Relaxed crystal structures

Ti6ZnSn (P-6m2), relaxed in PBEsol:
{"group": "P-6m2", "cell": {"a": 5.727, "c": 4.667}, "sites": [["Zn", "1c", "1/3", "2/3", 0], ["Sn", "1f", "2/3", "1/3", 0.5], ["Ti", "3j", 0.8333, 0.1667, 0], ["Ti", "3k", 0.1679, 0.8321, 0.5]]}

La3PtSn3 (C2/m), relaxed in r2SCAN:
{"group": "C2/m", "cell": {"a": 11.638, "b": 4.731, "c": 15.678, "beta": 110.66}, "sites": [["La", "4i", 0.0306, 0, 0.3842], ["La", "4i", 0.1, 0, 0.9234], ["La", "4i", 0.2468, 0, 0.2401], ["Pt", "4i", 0.2439, 0, 0.6144], ["Sn", "4i", 0.3513, 0, 0.4673], ["Sn", "4i", 0.3796, 0, 0.9221], ["Sn", "4i", 0.4628, 0, 0.7629]]}

La3PtSn3 (Pmmn), relaxed in r2SCAN:
{"group": "Pmmn", "origin": 2, "cell": {"a": 4.767, "b": 4.568, "c": 19.156}, "sites": [["Pt", "2a", 0.25, 0.25, 0.0027], ["Sn", "2b", 0.25, 0.75, 0.9208], ["La", "2b", 0.25, 0.75, 0.1106], ["La", "2b", 0.25, 0.75, 0.7413], ["Sn", "2b", 0.25, 0.75, 0.2892], ["Sn", "2a", 0.25, 0.25, 0.3979], ["La", "2a", 0.25, 0.25, 0.5713]]}

SrRhPtSn2 (P4/nmm), relaxed in r2SCAN:
{"group": "P4/nmm", "origin": 2, "cell": {"a": 4.527, "c": 11.015}, "sites": [["Sr", "2c", 0.25, 0.25, 0.2446], ["Rh", "2a", 0.75, 0.25, 0], ["Pt", "2c", 0.25, 0.25, 0.6339], ["Sn", "2b", 0.75, 0.25, 0.5], ["Sn", "2c", 0.25, 0.25, 0.8781]]}

CaAu3Sn2 (Pnma), relaxed in r2SCAN:
{"group": "Pnma", "cell": {"a": 13.909, "b": 5.323, "c": 7.815}, "sites": [["Ca", "4c", 0.3952, 0.25, 0.8751], ["Au", "8d", 0.4113, 0.0003, 0.2325], ["Au", "4c", 0.2199, 0.25, 0.212], ["Sn", "4c", 0.2389, 0.25, 0.558], ["Sn", "4c", 0.0486, 0.25, 0.063]]}

CaAu3In2 (Pnma), no spin, relaxed in r2SCAN:
{"group": "Pnma", "cell": {"a": 14.266, "b": 5.393, "c": 7.301}, "sites": [["Ca", "4c", 0.409, 0.25, 0.8659], ["Au", "8d", 0.3992, -0.0004, 0.2422], ["Au", "4c", 0.2226, 0.25, 0.1627], ["In", "4c", 0.2433, 0.25, 0.5374], ["In", "4c", 0.0428, 0.25, 0.0726]]}
